Relaxed structures: Fm-3m Li2O(111) on R-3m Ba3As2O8(0001)

3 cells of Li2O(111) on 1 of Ba3As2O8(0001), with [11-2] along [1-210]; the film is strained by +2.9% and +2.9% in the plane and −1.2% along its normal. The learned potential PET-MAD placed the film on the substrate, for up to three pairs of terminations. DFT then relaxed up to 6 Å on each side of the interface, with the rest of the substrate held and the rest of the film rigid, and the same atoms of each slab alone.

The interface (6 As, 9 Ba, 42 Li and 45 O atoms), relaxed in r2SCAN+rVV10:
102
Lattice="5.7519 0 0 -2.8759 4.9813 0 0 0 51.2" pbc="T T F"
Ba -2.872 4.979 6.666
O 2.861 0.076 7.094
O 4.256 2.444 7.101
O 1.511 2.469 7.104
As 2.876 1.66 7.694
O 2.876 4.978 9.123
Ba 0.002 3.325 9.181
O 2.876 1.651 9.39
As 0 0 10.815
O 0 1.603 11.371
O -1.488 4.18 11.371
O 1.488 4.18 11.371
Ba 2.876 1.66 11.94
Ba 0 3.321 13.586
O 1.388 0.801 14.155
O 4.364 0.801 14.155
O 2.876 3.378 14.155
As 0 0 14.734
O 0 3.321 16.165
Ba 2.876 1.66 16.297
O 0 0 16.429
As 0 3.321 17.86
O -1.388 2.519 18.439
O 1.388 2.519 18.439
O 0 4.924 18.439
Ba 0 0 19.008
Ba 2.876 1.66 20.654
O 1.375 4.122 21.147
O 0 1.73 21.201
O -1.384 4.126 21.277
As 0.019 3.322 21.792
Ba 5.626 0.011 23.332
O 3.137 1.642 23.276
O 0.175 3.312 23.464
As 2.929 1.672 24.95
O 1.507 0.872 25.387
O 2.856 3.277 25.491
O 4.246 0.853 25.673
Ba -0.113 3.322 26.126
Li 0.265 0.044 26.566
Li 4.313 0.692 27.895
Li 1.707 2.204 28.071
O 0.514 0.721 28.305
O 0.766 3.897 28.386
O 3.47 2.186 28.497
Li 2.426 0.363 29.018
Li 2.755 3.938 28.966
Li -0.454 2.387 29.058
Li 0.563 0.658 30.341
Li 0.734 3.908 30.346
Li 3.442 2.192 30.364
O 2.514 0.562 30.978
O -0.327 2.266 30.998
O 2.561 3.93 30.989
Li -1.291 3.915 31.613
Li 4.458 0.593 31.653
Li 1.573 2.246 31.657
Li 2.54 0.591 32.94
Li -0.336 2.252 32.94
Li 2.54 3.912 32.94
O 4.457 0.591 33.591
O 1.581 2.252 33.591
O -1.295 3.912 33.591
Li 0.623 0.591 34.242
Li 3.499 2.252 34.242
Li 0.623 3.912 34.242
Li 4.457 0.591 35.545
Li 1.581 2.252 35.545
Li -1.295 3.912 35.545
O 0.623 0.591 36.196
O 3.499 2.252 36.196
O 0.623 3.912 36.196
Li 2.54 0.591 36.847
Li -0.336 2.252 36.847
Li 2.54 3.912 36.847
Li 0.623 0.591 38.15
Li 3.499 2.252 38.15
Li 0.623 3.912 38.15
O 2.54 0.591 38.801
O -0.336 2.252 38.801
O 2.54 3.912 38.801
Li 4.457 0.591 39.452
Li 1.581 2.252 39.452
Li -1.295 3.912 39.452
Li 2.541 0.591 40.743
Li -0.335 2.251 40.743
Li 2.541 3.911 40.743
O 4.462 0.591 41.383
O 1.586 2.252 41.383
O -1.29 3.912 41.383
Li 0.621 0.59 42.027
Li 3.497 2.25 42.027
Li 0.621 3.91 42.027
Li 4.46 0.593 43.322
Li 1.584 2.254 43.322
Li -1.292 3.914 43.322
O 0.623 0.59 43.97
O 3.499 2.25 43.97
O 0.623 3.911 43.97
Li 2.538 0.591 44.576
Li -0.338 2.251 44.576
Li 2.538 3.911 44.576

The strained slab of Fm-3m Li2O(111) alone (42 Li and 21 O atoms), relaxed in r2SCAN+rVV10:
63
Lattice="5.7519 0 0 -2.8759 4.9813 0 0 0 30.24" pbc="T T F"
Li 4.47 0.611 6.718
Li 1.594 2.271 6.718
Li -1.282 3.931 6.718
O 0.635 0.611 7.32
O 3.511 2.271 7.32
O 0.635 3.932 7.32
Li 2.552 0.611 7.974
Li -0.324 2.271 7.974
Li 2.552 3.932 7.974
Li 0.635 0.611 9.275
Li 3.511 2.272 9.275
Li 0.635 3.932 9.275
O 2.552 0.612 9.922
O -0.324 2.272 9.921
O 2.552 3.932 9.922
Li 4.469 0.612 10.568
Li 1.593 2.272 10.568
Li -1.283 3.933 10.568
Li 2.552 0.613 11.864
Li -0.324 2.273 11.864
Li 2.552 3.933 11.864
O 4.469 0.613 12.515
O 1.593 2.273 12.515
O -1.283 3.933 12.515
Li 0.634 0.613 13.166
Li 3.51 2.273 13.166
Li 0.634 3.933 13.166
Li 4.469 0.613 14.469
Li 1.593 2.273 14.469
Li -1.283 3.933 14.469
O 0.634 0.613 15.12
O 3.51 2.273 15.12
O 0.634 3.933 15.12
Li 2.552 0.613 15.771
Li -0.324 2.273 15.771
Li 2.552 3.933 15.771
Li 0.634 0.613 17.073
Li 3.51 2.273 17.073
Li 0.634 3.933 17.073
O 2.552 0.613 17.724
O -0.324 2.273 17.724
O 2.552 3.933 17.724
Li 4.469 0.613 18.376
Li 1.593 2.273 18.376
Li -1.283 3.933 18.376
Li 2.553 0.612 19.667
Li -0.323 2.272 19.667
Li 2.553 3.933 19.667
O 4.473 0.613 20.307
O 1.597 2.273 20.307
O -1.279 3.933 20.307
Li 0.633 0.611 20.95
Li 3.509 2.271 20.95
Li 0.633 3.932 20.95
Li 4.471 0.615 22.246
Li 1.595 2.275 22.246
Li -1.281 3.935 22.246
O 0.635 0.611 22.894
O 3.511 2.272 22.894
O 0.635 3.932 22.894
Li 2.55 0.612 23.5
Li -0.326 2.272 23.5
Li 2.549 3.933 23.5
